Relaxed point defects in In4Sn3O12 (P-1)

Each is one defect in a periodic cell, named by the atoms that it adds and removes. Nearby atoms may have rearranged, and its site needn't be the most stable one. Unless it was free, the lattice is the bulk crystal's, which may come from another functional.

One interstitial As atom (AsIn24O72Sn18, charge -3), loosely relaxed in r2SCAN:
115
Lattice="-7.188 6.1931 -0.0089 2.095 2.4184 -12.0969 -11.3366 -6.1998 -0.0057" pbc="T T T"
O -10.75 3.691 -12.023
O -9.941 -2.918 -11.802
O -7.696 -1.474 -11.663
O -2.588 4.688 -11.691
O -4.87 3.343 -11.64
O -8.646 5.121 -11.572
As -10.167 0.284 -11.457
In -12.799 4.287 -11.524
In -6.713 4.318 -11.47
In -0.599 3.911 -11.424
Sn -5.687 7.506 -11.11
Sn -4.818 1.347 -10.963
O -6.933 1.567 -10.965
O -0.605 1.697 -10.901
O -13.401 1.077 -10.785
Sn -11.488 2.146 -10.495
O -10.723 -0.929 -10.156
O -4.496 -0.504 -10.162
O -5.405 5.699 -10.196
In -9.771 4.551 -9.952
In -8.715 -1.849 -9.832
In -3.596 4.417 -9.848
O -15.94 2.174 -9.614
O -3.458 2.182 -9.642
O -9.603 2.425 -9.443
O -7.334 3.856 -9.432
O -6.641 -2.386 -9.265
O -1.402 3.834 -9.336
Sn -14.029 1.774 -8.982
Sn -1.517 1.82 -9.009
Sn -7.68 1.875 -9.044
O -8.178 -0.089 -8.664
O -5.791 1.312 -8.568
O -9.069 6.043 -8.614
O -14.28 -0.185 -8.507
O -12.02 1.35 -8.499
O 0.326 1.327 -8.39
In -5.514 -0.834 -8.276
In -6.483 5.417 -8.274
In -11.712 -0.816 -8.246
O -10.864 4.238 -7.953
O -4.673 4.167 -7.953
O -9.832 -1.981 -7.906
In -4.435 2.224 -7.214
In -10.557 2.291 -7.206
In -9.639 -3.924 -7.135
O -8.367 2.019 -7.075
O -14.676 2.082 -7.077
O -2.27 2.056 -7.096
Sn -8.689 -0.63 -6.692
Sn -9.68 5.51 -6.699
O -12.836 -1.361 -6.556
O -6.686 -1.293 -6.589
Sn -14.882 -0.744 -6.638
O -7.667 4.829 -6.599
O -10.526 0.224 -6.534
O -4.323 0.172 -6.528
O -5.354 6.347 -6.513
O -12.148 2.243 -5.592
O -5.918 2.214 -5.587
O -9.773 3.717 -5.573
O -11.092 -4 -5.513
O -8.789 -2.412 -5.518
O -3.607 3.709 -5.505
Sn -6.793 -3.076 -5.436
Sn -7.736 3.081 -5.449
Sn -1.581 3.065 -5.441
O -14.246 0.289 -5.017
O -8.021 0.293 -4.967
O -1.825 0.281 -5.005
In -12.054 0.17 -4.911
In -5.846 0.155 -4.933
In -6.851 6.317 -4.908
O -11.722 -1.801 -4.211
O -5.634 -1.783 -4.178
O -6.538 4.379 -4.17
In -10.949 3.251 -3.907
In -9.871 -3.002 -3.821
In -4.723 3.153 -3.82
O -4.454 1.026 -3.595
O -10.65 1.092 -3.553
O -7.427 -3.629 -3.509
O -16.833 0.991 -3.536
O -8.315 2.546 -3.54
O -2.18 2.528 -3.518
Sn -14.925 0.55 -3.087
Sn -2.546 0.542 -3.09
Sn -8.719 0.582 -3.058
O -9.916 4.723 -2.753
O -8.939 -1.419 -2.666
O -12.979 0.269 -2.718
O -15.048 -1.516 -2.61
O -6.78 0.182 -2.461
O -0.605 0.181 -2.511
In -12.779 -1.981 -2.377
In -7.601 4.176 -2.3
In -6.63 -2.016 -2.25
O -10.89 -3.324 -1.963
O -11.922 3.055 -2.009
O -5.761 2.893 -1.926
Sn -11.554 1.136 -1.428
Sn -10.548 -5.168 -1.198
O -3.394 0.669 -1.208
O -15.641 0.776 -1.189
O -9.482 1.046 -1.213
Sn -5.49 1.028 -1.116
O -11.453 -0.873 -1.037
In -3.476 -1.75 -0.672
In -15.802 -1.975 -0.626
In -9.69 -1.922 -0.647
O -6.325 5.217 -0.568
O -13.562 -2.754 -0.521
O -7.61 -2.406 -0.453
O -8.565 3.836 -0.496
O -5.409 -0.946 -0.398

One interstitial As atom (AsIn24O72Sn18, charge +1), loosely relaxed in r2SCAN:
115
Lattice="-7.188 6.1931 -0.0089 2.095 2.4184 -12.0969 -11.3366 -6.1998 -0.0057" pbc="T T T"
O -7.64 -1.498 -11.972
O -10.02 -2.48 -11.882
O -10.968 3.35 -11.756
O -8.813 4.913 -11.676
O -4.907 3.299 -11.577
O -2.744 4.915 -11.636
In -12.846 4.192 -11.538
In -0.746 4.185 -11.466
In -6.758 4.279 -11.464
Sn -10.92 1.333 -11.176
As -9.284 -0.953 -11.13
O -0.557 1.77 -10.985
Sn -5.729 7.491 -11.012
Sn -4.79 1.273 -10.948
O -6.909 1.381 -10.909
O -12.984 1.626 -10.948
O -4.45 -0.591 -10.182
O -11.088 -0.488 -10.197
O -5.501 5.648 -10.179
In -9.775 4.374 -9.902
O -15.691 2.067 -9.755
O -9.636 2.125 -9.755
In -3.658 4.369 -9.836
O -3.406 2.154 -9.673
O -7.474 3.803 -9.46
O -6.29 -2.415 -9.386
O -1.355 3.824 -9.377
In -8.367 -2.059 -9.21
Sn -13.759 1.701 -9.056
Sn -7.695 1.804 -9.045
Sn -1.475 1.83 -9.036
O -8.981 6.029 -8.651
O -14.249 -0.2 -8.571
O -5.735 1.366 -8.613
O 0.446 1.368 -8.543
O -7.961 -0.122 -8.339
O -11.966 1.299 -8.337
In -6.547 5.393 -8.287
In -11.697 -0.832 -8.2
In -5.439 -0.774 -8.232
O -10.765 4.199 -7.984
O -4.694 4.183 -7.962
O -9.886 -2.002 -7.757
O -14.671 2.291 -7.262
O -8.453 2.178 -7.159
In -4.424 2.244 -7.203
In -9.645 -3.995 -7.071
O -2.237 2.052 -7.115
In -10.604 2.277 -7.129
Sn -14.866 -0.748 -6.676
Sn -9.647 5.521 -6.708
O -4.298 0.17 -6.569
O -7.659 4.866 -6.575
O -12.855 -1.369 -6.543
O -6.623 -1.349 -6.515
Sn -8.683 -0.647 -6.499
O -5.343 6.342 -6.492
O -10.488 0.209 -6.406
O -5.971 2.212 -5.619
O -11.121 -4.009 -5.508
O -8.759 -2.455 -5.466
O -12.126 2.239 -5.518
O -3.634 3.705 -5.545
O -9.796 3.757 -5.525
Sn -13.96 3.056 -5.427
Sn -7.787 3.079 -5.442
Sn -1.62 3.057 -5.427
O -14.234 0.42 -5.103
O -1.87 0.299 -4.993
In -5.816 0.129 -4.944
In -12.038 0.171 -4.854
O -7.983 0.392 -4.927
In -6.9 6.311 -4.887
O -11.789 -1.796 -4.192
O -6.633 4.374 -4.159
O -5.624 -1.787 -4.116
In -9.938 -2.958 -3.831
In -10.943 3.24 -3.829
In -4.802 3.175 -3.849
O -4.496 1.07 -3.64
O -7.411 -3.646 -3.49
O -16.881 1.028 -3.488
O -10.668 1.085 -3.466
O -2.198 2.534 -3.516
O -8.422 2.59 -3.504
Sn -14.909 0.544 -3.139
Sn -2.623 0.583 -3.077
Sn -8.728 0.625 -3.016
O -15.156 -1.469 -2.802
O -8.95 -1.391 -2.718
O -10.014 4.78 -2.655
O -12.981 0.22 -2.609
O -0.677 0.173 -2.514
O -6.813 0.23 -2.396
In -12.817 -2.007 -2.315
In -7.68 4.182 -2.261
In -6.628 -1.991 -2.243
O -10.961 -3.228 -2.003
O -11.979 2.988 -1.935
O -5.825 2.972 -1.912
Sn -10.529 -5.144 -1.406
Sn -11.624 1.126 -1.256
O -15.634 0.622 -1.224
O -3.483 0.882 -1.204
O -9.518 0.838 -1.126
Sn -5.561 1.122 -1.057
In -15.869 -1.752 -0.697
In -9.651 -1.75 -0.725
O -11.567 -0.853 -0.684
In -3.522 -1.783 -0.613
O -13.83 -2.404 -0.546
O -7.581 -2.442 -0.465
O -6.463 5.346 -0.49
O -5.397 -0.895 -0.4
O -8.62 3.775 -0.446

One interstitial As atom (AsIn24O72Sn18, charge +3), loosely relaxed in r2SCAN:
115
Lattice="-7.188 6.1931 -0.0089 2.095 2.4184 -12.0969 -11.3366 -6.1998 -0.0057" pbc="T T T"
O -9.922 -2.613 -11.966
As -9.563 -0.818 -12.015
O -8.82 4.877 -11.652
O -4.859 3.338 -11.64
O -11.074 3.359 -11.584
O -2.681 4.785 -11.642
In -5.734 -1.848 -11.487
In -0.723 3.976 -11.475
O -7.846 -1.054 -11.401
In -6.75 4.211 -11.428
O -13.08 1.487 -10.963
O -0.54 1.752 -10.974
Sn -5.714 7.438 -11.032
Sn -4.727 1.358 -10.917
O -6.815 1.725 -10.889
Sn -11.021 1.423 -10.798
O -10.469 -0.539 -10.21
O -4.464 -0.513 -10.171
O -5.434 5.651 -10.163
O -15.749 2.22 -9.827
In -3.63 4.414 -9.829
In -9.772 4.458 -9.845
O -3.323 2.245 -9.698
O -9.548 2.246 -9.65
In -8.492 -1.85 -9.547
O -6.375 -2.389 -9.432
O -7.453 3.907 -9.386
O -1.189 3.869 -9.4
Sn -13.843 1.769 -9.067
Sn -7.626 1.89 -8.999
Sn -1.438 1.859 -8.99
O -11.855 1.331 -8.689
O -14.176 -0.173 -8.57
O -1.854 -0.106 -8.593
O -5.686 1.409 -8.591
O -7.935 -0.102 -8.494
O 0.465 1.359 -8.518
In -11.625 -0.825 -8.244
In -5.466 -0.754 -8.247
In -6.478 5.416 -8.239
O -10.817 4.207 -7.978
O -9.775 -2.004 -7.903
O -4.629 4.213 -7.93
O -14.618 2.134 -7.195
In -10.584 2.272 -7.2
In -9.606 -3.952 -7.085
O -8.42 2.109 -7.115
O -2.23 2.153 -7.117
In -4.406 2.272 -7.148
Sn -9.68 5.501 -6.693
O -6.637 -1.361 -6.569
Sn -14.821 -0.707 -6.645
Sn -8.644 -0.662 -6.617
O -10.484 0.187 -6.563
O -7.665 4.869 -6.567
O -12.795 -1.345 -6.538
O -4.314 0.182 -6.548
O -5.311 6.367 -6.478
O -12.142 2.196 -5.635
O -5.955 2.206 -5.591
O -11.106 -3.997 -5.483
O -8.783 -2.467 -5.513
O -9.796 3.739 -5.539
O -3.608 3.743 -5.483
Sn -13.959 3.061 -5.45
Sn -7.775 3.079 -5.443
Sn -1.617 3.051 -5.385
O -14.187 0.336 -4.981
O -7.999 0.311 -4.975
O -1.894 0.355 -5.027
In -12.004 0.118 -4.943
In -5.836 0.109 -4.947
In -6.912 6.281 -4.938
O -11.826 -1.822 -4.085
O -5.636 -1.837 -4.144
O -6.627 4.355 -4.148
In -10.974 3.169 -3.861
In -9.936 -2.983 -3.815
In -4.798 3.17 -3.83
O -10.699 1.045 -3.581
O -4.559 1.025 -3.569
O -7.465 -3.631 -3.506
O -16.882 0.954 -3.5
O -8.424 2.527 -3.537
O -2.26 2.514 -3.467
Sn -2.663 0.517 -3.109
Sn -14.9 0.589 -3.061
Sn -8.784 0.578 -3.099
O -9.045 -1.419 -2.715
O -10.037 4.698 -2.694
O -15.197 -1.423 -2.647
O -0.723 0.062 -2.596
O -6.889 0.15 -2.405
O -13.024 0.215 -2.405
In -12.996 -1.963 -2.301
In -7.716 4.077 -2.279
In -6.635 -2.033 -2.237
O -10.91 -3.393 -1.863
O -12.016 2.926 -1.923
O -5.827 2.9 -1.92
Sn -10.536 -5.377 -1.559
O -3.466 0.746 -1.214
O -9.586 0.813 -1.169
O -15.737 0.917 -1.138
Sn -5.555 1.041 -1.132
Sn -11.714 1.118 -1.077
In -9.548 -1.408 -0.659
In -15.883 -1.957 -0.617
In -3.523 -1.825 -0.643
O -13.812 -2.581 -0.456
O -6.439 5.223 -0.542
O -7.651 -2.37 -0.435
O -5.402 -0.951 -0.416
O -11.602 -0.866 -0.433
O -8.638 3.723 -0.433

One interstitial As atom (AsIn24O72Sn18, charge +5), relaxed in r2SCAN:
115
Lattice="-7.188 6.1931 -0.0089 2.095 2.4184 -12.0969 -11.3366 -6.1998 -0.0057" pbc="T T T"
O -9.916 -2.496 -11.925
O -4.836 3.369 -11.659
O -2.624 4.802 -11.676
O -8.81 4.914 -11.676
O -10.973 3.356 -11.607
In -5.663 -1.825 -11.512
O -8.042 -0.864 -11.513
In -0.733 3.863 -11.502
In -6.745 4.2 -11.433
O -12.981 1.418 -11.026
O -0.52 1.711 -10.977
Sn -5.715 7.387 -11.002
Sn -4.692 1.384 -10.926
O -6.779 1.768 -10.885
Sn -10.975 1.533 -10.642
O -10.42 -0.462 -10.399
O -4.43 -0.5 -10.188
O -5.414 5.623 -10.154
O -15.728 2.236 -9.879
In -3.608 4.423 -9.853
O -3.26 2.276 -9.757
In -9.709 4.526 -9.829
In -8.516 -1.809 -9.68
O -6.375 -2.386 -9.55
O -9.512 2.318 -9.538
O -7.439 3.93 -9.382
O -1.126 3.876 -9.422
Sn -13.855 1.771 -9.117
Sn -7.571 1.912 -8.978
Sn -1.412 1.87 -8.988
O -11.849 1.335 -8.695
O -14.14 -0.169 -8.597
O -7.902 -0.098 -8.57
O -1.826 -0.079 -8.568
O -5.631 1.425 -8.607
O 0.507 1.363 -8.557
In -5.45 -0.745 -8.275
In -11.649 -0.828 -8.237
In -6.455 5.418 -8.217
O -9.768 -1.961 -7.994
O -10.815 4.23 -7.989
O -4.604 4.235 -7.935
O -14.595 2.114 -7.224
In -10.541 2.298 -7.203
In -9.592 -3.915 -7.125
O -8.368 2.046 -7.078
O -2.235 2.183 -7.145
In -4.406 2.297 -7.134
Sn -8.624 -0.635 -6.684
Sn -9.677 5.513 -6.687
O -6.632 -1.354 -6.624
Sn -14.827 -0.675 -6.64
O -10.48 0.197 -6.6
O -7.656 4.874 -6.558
O -12.813 -1.318 -6.54
O -4.306 0.202 -6.541
O -5.304 6.405 -6.46
O -12.14 2.205 -5.659
O -8.779 -2.465 -5.576
O -5.949 2.214 -5.57
O -9.787 3.735 -5.562
O -11.112 -3.98 -5.515
Sn -6.765 -3.109 -5.476
O -3.624 3.77 -5.486
Sn -7.766 3.096 -5.432
Sn -1.631 3.052 -5.426
In -12 0.132 -4.99
In -5.849 0.118 -4.978
O -8.02 0.232 -4.963
O -1.887 0.369 -5.032
O -14.184 0.295 -4.901
In -6.902 6.311 -4.916
O -5.653 -1.819 -4.175
O -11.825 -1.822 -4.122
O -6.628 4.379 -4.13
In -9.942 -2.956 -3.879
In -10.989 3.192 -3.902
In -4.806 3.16 -3.835
O -10.763 1.053 -3.551
O -7.454 -3.614 -3.52
O -4.624 0.991 -3.505
O -8.43 2.495 -3.543
O -2.353 2.513 -3.54
O -16.932 1.073 -3.429
Sn -8.844 0.546 -3.122
Sn -2.685 0.503 -3.133
Sn -14.926 0.638 -3.008
O -9.131 -1.46 -2.688
O -10.004 4.678 -2.738
O -15.218 -1.398 -2.566
O -0.743 0.098 -2.572
In -13.077 -1.974 -2.437
In -6.649 -2.008 -2.257
O -6.997 0.14 -2.349
In -7.734 4.083 -2.29
O -13.053 0.174 -2.245
O -12.031 2.987 -1.965
O -5.826 2.916 -1.922
O -11.175 -3.323 -1.718
Sn -10.617 -5.316 -1.473
O -3.479 0.645 -1.226
Sn -5.565 1.032 -1.182
O -9.736 0.704 -1.133
O -15.799 0.991 -1.099
Sn -11.729 1.223 -1.118
In -3.511 -1.782 -0.677
O -13.553 -2.921 -0.604
In -15.928 -1.959 -0.604
In -9.524 -1.448 -0.609
O -6.47 5.253 -0.512
O -7.633 -2.387 -0.435
O -5.42 -0.953 -0.447
O -8.634 3.696 -0.443
O -11.679 -1.29 -0.192
As -11.845 -3.102 -0.01
